Relaxed point defects in Cs2LiPSe4 (Fddd)

Each is one defect in a periodic cell, named by the atoms that it adds and removes. Nearby atoms may have rearranged, and its site needn't be the most stable one. Unless it was free, the lattice is the bulk crystal's, which may come from another functional.

One Se vacancy (Cs12Li6P6Se23, charge +2), loosely relaxed in r2SCAN:
47
Lattice="-9.4441 7.0268 0 -9.4441 -7.0268 0 0 7.0268 12.5422" pbc="T T T"
P -18.841 0.025 0.044
P -6.332 0.005 0.028
Li -3.148 -0.037 0.021
Li -9.36 0.126 0.093
Se -11.354 -1.229 1.216
Se -5.033 -1.288 1.267
Se -1.299 1.238 1.304
Se -8.039 5.814 1.312
Se -7.599 1.27 1.352
Cs -4.71 3.317 1.829
Cs -7.954 -3.429 1.864
Cs -10.914 3.681 1.872
Cs -6.271 -0.038 4.568
Cs -9.447 7.05 4.58
Cs -12.577 -0.015 4.702
Se -16.027 2.281 5.028
Se -9.722 2.257 4.994
Se -3.387 2.295 4.99
Se -12.348 4.726 4.977
Se -6.016 4.76 4.962
Se -9.203 -2.214 5.082
Li -7.875 3.525 6.244
P -17.328 3.527 6.316
Li -14.185 3.513 6.289
P -11.033 3.499 6.275
P -4.72 3.524 6.264
Li -1.573 3.517 6.313
Se -12.356 2.242 7.534
Se -6.042 2.271 7.523
Se -3.414 4.779 7.545
Se -15.998 4.738 7.611
Se -9.726 4.744 7.557
Se -9.196 9.285 7.574
Cs -12.603 7.032 7.837
Cs -9.376 0.04 8.028
Cs -6.341 7.025 7.992
Cs -4.859 3.754 10.642
Cs -11.019 3.258 10.676
Cs -7.872 10.456 10.758
Se -13.928 5.799 11.185
Se -11.319 8.376 11.217
Se -8.073 1.295 11.311
Se -1.233 5.797 11.296
Se -7.73 5.852 11.304
Se -5 8.226 11.272
P -12.262 6.716 12.098
Li -15.888 6.937 12.425

One Se vacancy (Cs12Li6P6Se23, charge -2), relaxed in r2SCAN:
47
Lattice="-9.4441 7.0268 0 -9.4441 -7.0268 0 0 7.0268 12.5422" pbc="T T T"
P -18.835 0.042 0.042
Li -3.115 -0.047 0.015
P -12.736 0.109 0.044
Se -5.058 -1.342 1.251
Se -11.33 -1.162 1.317
Se -7.624 1.175 1.304
Se -1.439 1.24 1.428
Se -7.902 5.827 1.454
Cs -8.178 -3.404 1.75
Cs -4.673 3.463 1.741
Cs -10.805 3.591 1.673
Cs -9.447 7.033 4.482
Cs -12.525 -0.201 4.612
Cs -6.202 0.07 4.576
Se -6.115 4.773 4.816
Se -3.295 2.262 4.905
Se -12.352 4.693 4.917
Se -9.742 2.217 4.995
Se -16.014 2.319 4.952
Se -9.15 -2.173 5.107
P -11.04 3.497 6.243
Li -7.847 3.526 6.212
P -17.286 3.532 6.299
Li -14.159 3.49 6.26
P -4.72 3.529 6.251
Li -1.583 3.502 6.319
Se -12.332 2.244 7.53
Se -9.748 4.765 7.507
Se -9.122 9.262 7.548
Se -6.14 2.286 7.634
Se -15.949 4.714 7.606
Se -3.315 4.776 7.658
Cs -6.279 6.903 7.939
Cs -12.635 7.125 8.026
Cs -9.354 0.075 8.141
Cs -4.719 3.533 10.726
Cs -7.92 10.543 10.847
Cs -10.972 3.484 10.869
Se -7.968 1.392 11.226
Se -13.854 5.702 11.21
Se -7.684 5.787 11.226
Se -1.342 5.777 11.18
Se -5.027 8.211 11.263
Se -11.315 8.328 11.255
Li -15.797 6.855 12.302
P -6.343 6.969 12.525
Li -9.542 7.059 12.531

One Se vacancy (Cs12Li6P6Se23, charge +1, atomic moments summing to 0.6 μB), loosely relaxed in r2SCAN:
47
Lattice="-9.4441 7.0268 0 -9.4441 -7.0268 0 0 7.0268 12.5422" pbc="T T T"
P -18.851 0.041 0.045
P -6.315 -0.036 0.002
Li -3.136 -0.045 0.027
Li -9.452 0.069 0.035
Se -5.011 -1.317 1.26
Se -11.318 -1.242 1.278
Se -7.596 1.207 1.321
Se -1.312 1.217 1.337
Se -8.043 5.833 1.297
Cs -8.049 -3.356 1.842
Cs -4.692 3.389 1.769
Cs -10.922 3.597 1.799
Cs -12.512 -0.071 4.604
Cs -6.236 -0.052 4.557
Cs -9.435 7.021 4.573
Se -16.045 2.31 4.992
Se -9.702 2.251 4.975
Se -3.385 2.292 4.994
Se -12.336 4.731 4.987
Se -6.028 4.768 4.954
Se -9.197 -2.184 5.099
Li -7.871 3.52 6.234
P -4.722 3.533 6.248
P -17.328 3.536 6.314
Li -14.176 3.496 6.282
P -11.024 3.479 6.26
Li -1.572 3.527 6.313
Se -12.337 2.216 7.519
Se -6.035 2.275 7.512
Se -9.72 4.723 7.547
Se -3.424 4.788 7.534
Se -15.987 4.722 7.617
Se -9.195 9.283 7.561
Cs -12.567 7.046 7.945
Cs -6.326 7.041 7.986
Cs -9.34 0.085 8.06
Cs -11.068 3.418 10.75
Cs -4.771 3.659 10.676
Cs -7.892 10.428 10.773
Se -13.902 5.752 11.188
Se -7.694 5.813 11.269
Se -1.231 5.81 11.287
Se -4.977 8.211 11.271
Se -11.324 8.38 11.254
Se -8.107 1.364 11.355
Li -15.862 6.853 12.272
P -12.505 6.939 12.395

One Cs vacancy (Cs11Li6P6Se24, charge -1), relaxed in r2SCAN:
47
Lattice="-9.4441 7.0268 0 -9.4441 -7.0268 0 0 7.0268 12.5422" pbc="T T T"
Li -9.449 0.002 0.037
Se -4.997 -1.366 1.212
Se -11.359 -1.203 1.237
Se -1.396 1.141 1.238
Se -7.539 1.203 1.241
Se -13.91 1.366 1.214
Se -8.056 5.888 1.25
Cs -4.72 3.507 1.654
Cs -7.88 -3.823 1.932
Cs -11.017 3.813 1.932
Cs -6.119 -0.062 4.467
Cs -12.77 0.071 4.465
Se -3.329 2.348 4.879
Se -6.116 4.668 4.87
Se -9.094 -2.154 5.014
Se -9.785 2.147 5.016
Se -16.036 2.271 5.205
Se -12.291 4.762 5.207
P -4.718 3.519 6.138
Li -7.89 3.389 6.196
Li -1.549 3.635 6.195
P -11.038 3.376 6.372
Li -14.161 3.513 6.434
P -17.285 3.654 6.378
Se -5.931 2.184 7.421
Se -3.5 4.843 7.431
Se -12.387 2.108 7.596
Se -15.932 4.928 7.589
Se -9.658 4.455 7.72
Se -9.226 9.595 7.717
Cs -6.726 6.823 7.908
Cs -12.156 7.229 7.91
Cs -9.445 -0.006 8.037
Cs -4.725 3.52 10.657
Cs -11.204 3.426 10.841
Cs -7.681 10.638 10.843
Se -13.862 5.986 11.119
Se -5.032 8.065 11.113
Se -8.208 1.316 11.227
Se -1.251 5.708 11.224
Se -7.699 5.617 11.348
Se -11.198 8.436 11.345
Li -3.162 6.914 12.439
Li -15.738 7.134 12.44
P -9.448 -0.006 12.506
P -6.321 6.906 12.496
P -12.578 7.154 12.499

One Li vacancy (Cs12Li5P6Se24, charge -1), loosely relaxed in r2SCAN:
47
Lattice="-9.4441 7.0268 0 -9.4441 -7.0268 0 0 7.0268 12.5422" pbc="T T T"
P -12.627 0.013 0.01
P -6.269 -0.01 0.006
Se -4.934 -1.343 1.197
Se -13.967 1.329 1.217
Se -1.304 1.284 1.247
Se -8.157 5.729 1.224
Se -11.362 -1.162 1.366
Se -7.539 1.145 1.376
Cs -8.144 -3.1 1.694
Cs -10.76 3.109 1.693
Cs -4.733 3.515 1.753
Cs -9.432 7.026 4.402
Cs -6.142 -0.147 4.506
Cs -12.725 0.133 4.512
Se -16.015 2.406 4.873
Se -12.315 4.639 4.879
Se -3.407 2.261 5.002
Se -6.028 4.771 5.013
Se -9.189 -2.148 5.119
Se -9.689 2.148 5.118
P -17.326 3.514 6.27
Li -14.162 3.514 6.272
P -10.998 3.519 6.261
Li -7.861 3.515 6.27
P -4.718 3.509 6.274
Li -1.575 3.51 6.269
Se -9.695 4.87 7.431
Se -9.186 9.168 7.416
Se -6.036 2.248 7.527
Se -3.403 4.762 7.538
Se -12.301 2.409 7.663
Se -16.017 4.622 7.669
Cs -12.72 6.897 8.037
Cs -6.147 7.162 8.035
Cs -9.432 0.006 8.128
Cs -4.737 3.503 10.792
Cs -10.758 3.925 10.85
Cs -8.147 10.118 10.85
Se -7.535 5.894 11.148
Se -11.357 8.161 11.153
Se -8.142 1.298 11.296
Se -13.94 5.702 11.344
Se -1.298 5.733 11.301
Se -4.953 8.356 11.344
P -9.447 0.009 12.534
Li -15.76 7.024 12.54
Li -3.136 7.026 12.537

One P vacancy (Cs12Li6P5Se24, charge -5), loosely relaxed in r2SCAN:
47
Lattice="-9.4441 7.0268 0 -9.4441 -7.0268 0 0 7.0268 12.5422" pbc="T T T"
Li -9.448 -0.002 0
P -6.469 -0.002 0.007
Li -3.262 0.002 0.007
Se -5.233 -1.347 1.24
Se -13.669 1.322 1.248
Se -11.166 -1.303 1.276
Se -7.736 1.276 1.304
Cs -8.087 -4.563 1.507
Cs -10.825 4.55 1.503
Cs -4.743 3.526 1.705
Se -7.479 5.827 1.819
Se -1.998 1.196 1.852
Cs -12.615 -0.14 4.418
Cs -6.229 0.12 4.418
Cs -9.433 7.013 4.494
Se -9.114 -2.355 4.901
Se -3.375 2.303 4.906
Se -9.761 2.363 4.897
Se -6.05 4.749 4.951
Se -15.972 2.175 5.074
Se -12.353 4.849 5.082
P -17.274 3.51 6.268
Li -14.163 3.51 6.27
P -11.051 3.51 6.271
Li -7.848 3.511 6.276
P -4.708 3.511 6.269
Li -1.582 3.511 6.263
Se -12.354 2.171 7.46
Se -15.974 4.841 7.468
Se -6.047 2.279 7.601
Se -9.765 4.661 7.644
Se -3.372 4.727 7.62
Se -9.118 9.381 7.636
Cs -9.441 0.002 8.05
Cs -6.228 6.904 8.132
Cs -12.609 7.168 8.115
Se -7.48 1.208 10.705
Se -1.992 5.846 10.702
Cs -4.73 3.51 10.837
Cs -10.825 2.476 11.043
Cs -8.09 11.592 11.027
Se -7.729 5.744 11.249
Se -13.666 5.704 11.281
Se -11.164 8.317 11.255
Se -5.236 8.366 11.308
Li -15.65 7.03 12.532
P -12.429 7.025 12.539

One P vacancy (Cs12Li6P5Se24, charge -4, atomic moments summing to 0.6 μB), relaxed in r2SCAN:
47
Lattice="-9.4441 7.0268 0 -9.4441 -7.0268 0 0 7.0268 12.5422" pbc="T T T"
Li -9.448 -0.004 0.002
Li -3.252 0.001 0.005
Se -5.235 -1.343 1.235
Se -11.175 -1.288 1.289
Se -13.654 1.31 1.256
Se -7.727 1.253 1.32
Cs -8.065 -4.377 1.542
Cs -10.877 4.407 1.509
Cs -4.739 3.524 1.739
Se -7.562 5.878 1.728
Se -1.936 1.167 1.802
Cs -12.586 -0.089 4.413
Cs -6.225 0.048 4.403
Cs -9.442 7.02 4.494
Se -9.123 -2.351 4.911
Se -3.391 2.308 4.932
Se -9.753 2.36 4.903
Se -6.044 4.767 4.994
Se -15.969 2.191 5.06
Se -12.355 4.844 5.069
P -17.272 3.511 6.269
Li -14.159 3.51 6.271
P -11.05 3.514 6.268
Li -7.865 3.511 6.273
P -4.709 3.515 6.263
Li -1.57 3.513 6.268
Se -12.349 2.182 7.469
Se -15.97 4.827 7.484
Se -6.032 2.27 7.552
Se -9.755 4.659 7.642
Se -3.395 4.709 7.609
Se -9.124 9.374 7.625
Cs -9.444 0.002 8.045
Cs -6.227 6.975 8.141
Cs -12.583 7.116 8.117
Se -1.933 5.869 10.745
Se -7.565 1.151 10.809
Cs -4.732 3.504 10.793
Cs -10.88 2.623 11.034
Cs -8.067 11.403 10.998
Se -7.733 5.753 11.232
Se -13.671 5.697 11.286
Se -11.155 8.325 11.252
Se -5.23 8.378 11.319
Li -15.626 7.029 12.54
P -12.421 7.025 12.526
P -6.469 7.024 12.538

One interstitial Se atom (Cs12Li6P6Se25, charge -2), relaxed in r2SCAN:
49
Lattice="-9.4441 7.0268 0 -9.4441 -7.0268 0 0 7.0268 12.5422" pbc="T T T"
Li -3.132 0.159 0.337
Se -7.63 1.365 1.115
Se -13.917 1.503 1.109
Se -5.162 -1.295 1.172
Se -7.955 5.958 1.197
Se -10.946 -0.439 1.316
Cs -7.823 -4.001 1.63
Cs -10.859 3.607 1.687
Se -11.179 -3.436 1.833
Cs -5.075 3.711 1.817
Se -2.05 1.256 2.349
Cs -12.681 -0.258 4.389
Cs -6.511 0.005 4.367
Cs -9.249 6.807 4.571
Se -9.211 -2.587 4.782
Se -3.645 2.137 4.846
Se -15.933 2.151 5.015
Se -12.309 4.707 5.024
Se -9.79 2.129 5.072
Se -6.219 4.692 5.201
Li -1.67 3.259 6.037
P -17.31 3.423 6.209
Li -14.182 3.495 6.244
P -4.845 3.326 6.331
P -11.083 3.41 6.327
Li -7.959 3.333 6.456
Se -16.035 4.799 7.402
Se -3.406 4.552 7.54
Se -12.433 2.169 7.561
Se -9.795 4.629 7.643
Se -9.15 9.264 7.576
Se -6.141 2.076 7.664
Cs -9.75 -0.375 7.961
Cs -12.615 7.035 8.001
Cs -6.124 7.071 8.034
Se -7.784 0.882 10.674
Cs -4.9 3.582 10.699
Cs -7.821 10.9 10.743
Cs -10.883 3.126 10.897
Se -11.314 8.687 11.032
Se -7.653 5.922 11.086
Se -13.524 5.824 11.342
Se -4.932 8.331 11.264
Se -1.374 5.992 11.38
Li -9.394 7.389 12.131
Li -15.559 7.03 12.334
P -9.23 0.263 12.363
P -6.331 7.09 12.436
P -12.426 7.389 12.464

One interstitial Se atom (Cs12Li6P6Se25, charge -1, atomic moments summing to 0.6 μB), loosely relaxed in r2SCAN:
49
Lattice="-9.4441 7.0268 0 -9.4441 -7.0268 0 0 7.0268 12.5422" pbc="T T T"
Li -3.182 0.071 0.142
Se -7.653 1.357 1.15
Se -13.97 1.487 1.124
Se -5.11 -1.214 1.244
Se -8.01 5.863 1.247
Se -11.103 -0.561 1.401
Cs -7.705 -3.85 1.643
Se -11.102 -3.526 1.626
Cs -10.883 3.485 1.735
Cs -5.018 3.691 1.81
Se -1.691 1.164 1.894
Cs -6.492 0.048 4.41
Cs -12.807 -0.013 4.461
Cs -9.295 6.877 4.615
Se -9.181 -2.457 4.855
Se -3.557 2.172 4.95
Se -9.754 2.135 5.048
Se -15.963 2.177 5.021
Se -12.3 4.705 4.961
Se -6.162 4.668 5.113
Li -1.611 3.368 6.121
P -17.307 3.47 6.225
Li -14.181 3.53 6.213
P -11.057 3.431 6.272
P -4.787 3.396 6.312
Li -7.931 3.362 6.402
Se -16.011 4.813 7.427
Se -12.422 2.195 7.495
Se -3.394 4.64 7.513
Se -6.067 2.141 7.618
Se -9.767 4.649 7.595
Se -9.16 9.309 7.574
Cs -9.68 -0.288 7.971
Cs -12.618 6.966 8.022
Cs -6.22 7.044 8.049
Cs -10.987 3.157 10.737
Cs -4.807 3.627 10.718
Cs -7.801 10.794 10.731
Se -7.922 1.006 10.877
Se -11.332 8.548 11.085
Se -7.655 5.854 11.183
Se -1.36 5.86 11.338
Se -4.973 8.321 11.253
Se -13.653 5.79 11.364
Li -9.441 7.253 12.275
P -9.314 0.097 12.448
Li -15.638 7.027 12.411
P -6.345 7.09 12.476
P -12.516 7.313 12.501

One interstitial Cs atom (Cs13Li6P6Se24, charge +1), loosely relaxed in r2SCAN:
49
Lattice="-9.4441 7.0268 0 -9.4441 -7.0268 0 0 7.0268 12.5422" pbc="T T T"
P -6.298 -0.003 0.038
Se -13.995 1.422 1.021
Se -8.045 5.607 1.019
Se -11.351 -0.91 1.246
Se -1.23 0.938 1.233
Se -4.92 -1.157 1.328
Se -7.678 1.154 1.323
Cs -7.491 -3.637 1.594
Cs -5.124 3.63 1.586
Cs -11.014 3.503 1.68
Cs -11.051 -3.51 3.125
Cs -9.139 6.662 4.448
Cs -12.888 0.372 4.455
Cs -6.298 0.002 4.594
Se -9.692 2.282 4.956
Se -16.034 2.374 4.96
Se -5.974 4.634 4.959
Se -12.33 4.745 4.957
Se -9.126 -2.083 5.427
Se -3.459 2.056 5.453
P -11.011 3.514 6.244
Li -14.158 3.531 6.293
Li -7.866 3.496 6.294
P -17.281 3.46 6.428
P -4.74 3.552 6.442
Li -1.566 3.503 6.681
Se -9.707 4.74 7.545
Se -3.413 4.987 7.474
Se -9.155 9.057 7.476
Se -12.317 2.301 7.557
Se -6.094 2.459 7.791
Se -15.942 4.569 7.778
Cs -9.291 0.24 8.055
Cs -12.749 6.756 8.074
Cs -6.291 7.016 8.062
Cs -4.498 3.794 10.725
Cs -8.092 10.266 10.715
Cs -11.003 3.525 10.786
Se -11.305 8.297 11.047
Se -1.293 5.759 11.052
Se -8.137 1.278 11.218
Se -13.891 5.739 11.233
Se -7.571 5.744 11.291
Se -5.025 8.304 11.291
Li -15.738 7.025 12.344
P -18.822 6.892 12.362
Li -3.138 6.996 12.423
Li -9.455 7.061 12.411
P -12.656 7.166 12.368

One interstitial Li atom (Cs12Li7P6Se24, charge +1), loosely relaxed in r2SCAN:
49
Lattice="-9.4441 7.0268 0 -9.4441 -7.0268 0 0 7.0268 12.5422" pbc="T T T"
P -0.117 0.023 0.021
P -6.317 0.132 0.145
Se -11.35 -1.415 1.06
Se -8.262 5.673 1.133
Se -13.955 1.101 1.323
Se -4.945 -1.119 1.434
Se -1.412 1.207 1.432
Se -7.711 1.288 1.389
Cs -11.269 3.571 1.632
Cs -5.036 3.857 1.721
Cs -8.013 -3.368 1.827
Li -3.196 0.12 3.016
Cs -12.307 -0.19 4.433
Cs -9.043 6.854 4.5
Cs -6.537 -0.016 4.597
Se -9.673 2.541 4.723
Se -3.429 2.296 4.778
Se -15.949 2.385 4.918
Se -12.351 5.011 4.919
Se -9.234 -2.251 5.109
Se -5.963 4.868 5.063
P -10.992 3.649 6.095
Li -1.534 3.353 6.208
P -4.724 3.457 6.209
Li -7.849 3.578 6.212
Li -14.179 3.671 6.17
P -17.305 3.479 6.276
Se -12.318 2.289 7.217
Se -6.066 2.157 7.384
Se -9.127 9.115 7.444
Se -9.713 4.776 7.49
Se -3.343 4.508 7.563
Se -16.042 4.705 7.613
Cs -9.336 0.199 8.024
Cs -12.433 7.217 7.972
Cs -5.994 7.194 8.079
Cs -11.325 3.414 10.634
Cs -8.146 10.411 10.736
Cs -4.92 3.287 10.754
Se -14.021 5.941 11.078
Se -1.43 5.931 11.189
Se -11.318 8.326 11.31
Se -8.297 1.415 11.416
Se -7.485 5.845 11.368
Se -5.06 8.493 11.46
Li -15.854 7.05 12.496
P -12.659 6.996 12.469
Li -9.481 7.003 12.54
Li -3.226 7.121 12.483

Se in place of one Cs atom (Cs11Li6P6Se25, charge -1), loosely relaxed in r2SCAN:
48
Lattice="-9.4441 7.0268 0 -9.4441 -7.0268 0 0 7.0268 12.5422" pbc="T T T"
P -12.618 0.091 0.008
Se -5.055 -1.419 1.116
Se -7.59 1.184 1.109
Se -11.363 -1.248 1.244
Se -1.456 1.06 1.246
Se -13.927 1.354 1.259
Se -8.103 5.868 1.309
Cs -4.808 3.522 1.602
Cs -8.048 -3.741 1.863
Cs -11.125 3.884 1.98
Cs -6.256 -0.043 4.306
Cs -12.711 -0.005 4.485
Se -3.496 2.156 4.65
Se -6.085 4.696 4.813
Se -9.125 -2.14 5.026
Se -9.81 2.132 4.956
Se -15.75 2.607 4.965
Se -12.065 4.917 5.325
Li -1.498 3.135 5.902
P -4.722 3.399 5.99
Li -7.894 3.405 6.082
P -17.033 3.847 6.199
Se -9.626 8.002 6.335
P -10.97 3.348 6.412
Li -14.007 3.706 6.427
Se -6.007 2.177 7.314
Se -3.322 4.545 7.267
Se -12.432 2.101 7.539
Se -15.864 5.13 7.549
Se -8.714 9.598 7.723
Cs -6.573 6.713 7.791
Se -9.549 4.194 7.853
Cs -9.434 0.104 8.029
Cs -12.534 7.128 8.081
Cs -4.732 3.506 10.578
Cs -11.298 3.344 10.858
Cs -7.591 10.715 10.911
Se -5.048 8.023 11.033
Se -7.733 5.605 11.213
Se -1.252 5.662 11.192
Se -13.948 5.924 11.232
Se -8.241 1.302 11.282
Se -11.278 8.389 11.348
P -6.36 6.866 12.395
Li -3.197 6.875 12.39
Li -9.493 6.978 12.488
Li -15.787 7.151 12.537
P -9.482 13.996 12.52

Se in place of one Li atom (Cs12Li5P6Se25, charge +1), loosely relaxed in r2SCAN:
48
Lattice="-9.4441 7.0268 0 -9.4441 -7.0268 0 0 7.0268 12.5422" pbc="T T T"
Li -3.153 -0.016 0.036
P -6.212 0.348 0.416
Se -11.267 -1.392 0.794
Se -13.801 1.227 1.108
Se -1.366 1.363 1.208
Se -8.157 5.892 1.238
Se -5.059 -1.249 1.356
Se -9.404 -0.061 1.368
Cs -10.901 3.51 1.594
Cs -7.854 -3.612 1.824
Se -7.108 1.752 1.833
Cs -4.362 3.64 1.859
Cs -12.533 -0.108 4.361
Cs -9.63 7.048 4.476
Cs -6.142 -0.197 4.732
Se -9.656 2.155 4.815
Se -12.384 4.555 4.802
Se -6.013 4.758 4.936
Se -16.071 2.114 4.999
Se -3.388 2.257 5.046
Se -9.135 -2.317 5.081
P -11.029 3.353 6.077
Li -7.868 3.46 6.116
Li -14.178 3.338 6.185
P -17.327 3.371 6.323
P -4.721 3.544 6.26
Li -1.574 3.504 6.353
Se -12.304 2.03 7.313
Se -9.775 4.636 7.372
Se -3.423 4.847 7.494
Se -6.048 2.345 7.568
Se -15.953 4.517 7.635
Se -9.236 9.192 7.594
Cs -12.703 6.854 7.87
Cs -9.269 0.01 7.973
Cs -6.365 6.971 7.964
Cs -11.165 3.235 10.482
Cs -4.73 3.688 10.724
Se -11.376 8.322 10.923
Cs -8.012 10.489 10.877
Se -8.117 1.349 11.23
Se -13.95 5.679 11.157
Se -1.312 5.921 11.2
Se -5.064 8.256 11.33
Se -8.101 6.622 11.911
P -12.648 7.121 12.17
P -9.45 0.123 12.508
Li -15.751 7.031 12.454

Se in place of one Li atom (Cs12Li5P6Se25, charge +3), loosely relaxed in r2SCAN:
48
Lattice="-9.4441 7.0268 0 -9.4441 -7.0268 0 0 7.0268 12.5422" pbc="T T T"
Se -9.444 0.004 0.114
P -6.116 0.083 0.14
Se -11.24 -1.427 0.876
Se -1.32 1.27 1.249
Se -7.4 1.556 1.171
Se -8.169 5.772 1.268
Se -13.951 0.97 1.431
Se -4.943 -1.099 1.498
Cs -4.641 3.643 1.855
Cs -11.195 3.751 1.873
Cs -7.687 -3.861 1.961
Cs -12.394 -0.172 4.587
Cs -6.42 0.123 4.62
Cs -9.468 7.02 4.552
Se -9.143 -2.357 4.949
Se -9.706 2.335 4.885
Se -3.407 2.297 4.974
Se -6.021 4.774 4.998
Se -15.981 2.125 5.137
Se -12.361 4.834 5.066
P -11.033 3.499 6.222
Li -7.876 3.503 6.242
P -17.29 3.483 6.294
Li -14.16 3.497 6.265
P -4.719 3.517 6.274
Li -1.561 3.514 6.28
Se -12.33 2.138 7.389
Se -15.97 4.803 7.478
Se -6.034 2.283 7.558
Se -9.727 4.682 7.56
Se -3.417 4.755 7.569
Se -9.185 9.338 7.611
Cs -12.423 7.177 7.93
Cs -9.406 -0.008 7.955
Cs -6.487 6.86 7.959
Cs -11.162 3.195 10.557
Cs -4.84 3.598 10.704
Cs -7.766 10.75 10.656
Se -13.937 5.898 11.038
Se -4.989 8.064 11.123
Se -1.32 5.804 11.235
Se -8.113 1.247 11.256
Se -11.469 8.531 11.422
Se -7.693 5.677 11.705
P -12.781 7.065 12.426
P -9.452 0.01 12.522
Li -15.817 6.963 12.518
Li -3.089 7.015 12.538

Se in place of one Li atom (Cs12Li5P6Se25, charge -1), loosely relaxed in r2SCAN:
48
Lattice="-9.4441 7.0268 0 -9.4441 -7.0268 0 0 7.0268 12.5422" pbc="T T T"
Se -9.46 -1.003 0.041
Li -3.068 -0.04 0.03
P -6.086 0.257 0.088
Se -14.183 1.506 1.151
Se -8.13 5.663 1.225
Se -4.908 -1.207 1.265
Se -1.261 1.188 1.3
Se -7.238 1.528 1.433
Se -11.562 -0.784 1.458
Cs -7.782 -3.563 1.685
Cs -10.741 3.047 1.7
Cs -4.449 3.608 1.785
Cs -6.227 -0.084 4.502
Cs -12.889 0.289 4.537
Cs -9.406 6.939 4.453
Se -12.3 4.616 4.88
Se -9.155 -2.257 5.03
Se -3.401 2.229 5.029
Se -15.98 2.309 4.955
Se -6.033 4.754 4.989
Se -9.694 2.114 5.114
P -17.326 3.471 6.276
P -11.006 3.469 6.266
Li -7.869 3.497 6.275
P -4.715 3.511 6.261
Li -1.566 3.499 6.255
Li -14.167 3.553 6.275
Se -9.197 9.161 7.447
Se -6.025 2.269 7.538
Se -9.726 4.776 7.5
Se -3.399 4.797 7.493
Se -12.352 2.322 7.6
Se -16.034 4.631 7.652
Cs -12.686 6.912 8.045
Cs -6.056 7.258 8.007
Cs -9.513 -0.116 8.078
Cs -4.889 3.699 10.742
Cs -11.103 3.481 10.85
Cs -8.117 10.111 10.838
Se -7.365 6.211 11.121
Se -11.636 8.523 11.099
Se -8.206 1.18 11.219
Se -1.326 5.651 11.317
Se -13.99 5.808 11.302
Se -4.724 8.478 11.342
Li -15.833 7.003 12.507
P -12.819 7.296 12.455
P -9.451 13.967 12.538

Li in place of one Se atom (Cs12Li7P6Se23, charge +1), relaxed in r2SCAN:
48
Lattice="-9.4441 7.0268 0 -9.4441 -7.0268 0 0 7.0268 12.5422" pbc="T T T"
P -18.717 -0.028 0.017
P -6.328 -0.005 0.114
Li -3.079 0.01 0.086
Li -9.644 0.08 0.077
Se -11.581 -1.22 1.205
Se -4.982 -1.347 1.271
Se -1.091 1.237 1.3
Se -7.964 5.719 1.266
Se -7.665 1.066 1.52
Cs -8.242 -3.007 1.939
Cs -4.889 3.492 1.917
Cs -11.07 3.676 1.863
Cs -6.025 -0.193 4.634
Cs -9.133 6.974 4.593
Cs -12.389 -0.225 4.654
Se -9.701 2.316 4.986
Se -15.945 2.641 5.044
Se -3.319 2.308 5.099
Se -12.214 4.943 5.159
Se -5.974 4.754 5.278
Se -9.172 -1.994 5.356
P -10.965 3.54 6.327
Li -7.834 3.409 6.363
Li -1.503 3.532 6.444
Li -14.079 3.711 6.424
P -4.651 3.431 6.451
P -17.275 3.674 6.461
Se -12.342 2.284 7.534
Se -6.014 2.082 7.629
Se -9.072 9.276 7.591
Se -9.608 4.647 7.674
Se -3.381 4.612 7.81
Se -15.933 4.768 7.887
Cs -9.535 0.213 8.128
Cs -12.104 7.25 8.126
Cs -6.029 7.255 8.122
Li -15.692 6.951 9.56
Cs -11.087 3.491 10.848
Cs -4.94 3.553 10.884
Cs -8.051 10.253 10.948
Se -13.937 5.784 10.965
Se -7.908 1.244 11.29
Se -1.184 5.817 11.294
Se -7.679 5.957 11.261
Se -11.461 8.514 11.446
Se -4.986 8.359 11.505
Li -15.569 6.889 12.538
P -12.908 7.17 12.531

Li in place of one Se atom (Cs12Li7P6Se23, charge +2, atomic moments summing to 0.6 μB), loosely relaxed in r2SCAN:
48
Lattice="-9.4441 7.0268 0 -9.4441 -7.0268 0 0 7.0268 12.5422" pbc="T T T"
P -18.728 -0.044 0.014
P -6.355 0.017 0.132
Li -3.095 0.004 0.095
Li -9.575 0.118 0.135
Se -11.57 -1.288 1.174
Se -5.014 -1.336 1.277
Se -1.087 1.215 1.311
Se -7.97 5.706 1.268
Se -7.685 1.096 1.547
Cs -11.042 3.759 1.933
Cs -8.155 -3.094 1.973
Cs -4.92 3.411 1.998
Cs -9.109 6.981 4.635
Cs -12.417 -0.184 4.741
Cs -6.029 -0.179 4.653
Se -9.71 2.308 5.023
Se -3.316 2.317 5.109
Se -15.933 2.637 5.083
Se -12.212 4.95 5.173
Se -9.155 -1.997 5.343
Se -5.978 4.757 5.284
Li -7.838 3.411 6.38
P -10.964 3.553 6.353
Li -1.494 3.552 6.433
Li -14.075 3.728 6.433
P -4.64 3.453 6.455
P -17.274 3.683 6.478
Se -6.002 2.09 7.626
Se -12.351 2.306 7.559
Se -9.085 9.314 7.627
Se -9.602 4.65 7.705
Se -3.362 4.624 7.815
Se -15.929 4.824 7.879
Cs -12.104 7.25 8.025
Cs -9.578 0.167 8.106
Cs -6.056 7.262 8.123
Li -15.716 7.041 9.438
Cs -11.05 3.359 10.803
Cs -5.017 3.683 10.812
Se -13.956 5.766 10.935
Cs -8.002 10.289 10.933
Se -7.904 1.22 11.27
Se -1.195 5.782 11.312
Se -7.741 6.004 11.284
Se -11.487 8.539 11.414
Se -5.003 8.36 11.514
P -12.689 6.971 12.315
Li -15.677 6.833 12.492
